Relaxed crystal structures

CuUO4 (P21/c), relaxed in r2SCAN:
{"group": "P2_1/n", "cell": {"a": 5.454, "b": 4.976, "c": 6.602, "beta": 118.62}, "sites": [["U", "2a", 0, 0, 0], ["Cu", "2d", 0, 0, 0.5], ["O", "4e", 0.3301, 0.3187, 0.1603], ["O", "4e", 0.2629, 0.2933, 0.5758]]}

UO3 (Pm-3m), relaxed in LDA:
{"group": "Pm-3m", "cell": {"a": 4.104}, "sites": [["U", "1a", 0, 0, 0], ["O", "3d", 0.5, 0, 0]]}

UIrO6 (R-3), relaxed in r2SCAN:
{"group": "R-3", "cell": {"a": 5.396, "c": 13.714}, "sites": [["U", "3a", 0, 0, 0], ["Ir", "3b", 0, 0, 0.5], ["O", "18f", 0.2566, 0.3487, 0.0868]]}

UWO6 (R-3), relaxed in r2SCAN:
{"group": "R-3", "cell": {"a": 5.463, "c": 13.781}, "sites": [["U", "3a", 0, 0, 0], ["W", "3b", 0, 0, 0.5], ["O", "18f", 0.2455, 0.3482, 0.0868]]}

LiUSbO6 (R3), relaxed in r2SCAN:
{"group": "R3", "cell": {"a": 5.317, "c": 14.011}, "sites": [["U", "3a", 0, 0, 0], ["Sb", "3a", 0, 0, 0.5025], ["Li", "3a", 0, 0, 0.2859], ["O", "9b", 0.2772, 0.351, 0.0801], ["O", "9b", 0.6939, 0.6555, 0.9139]]}
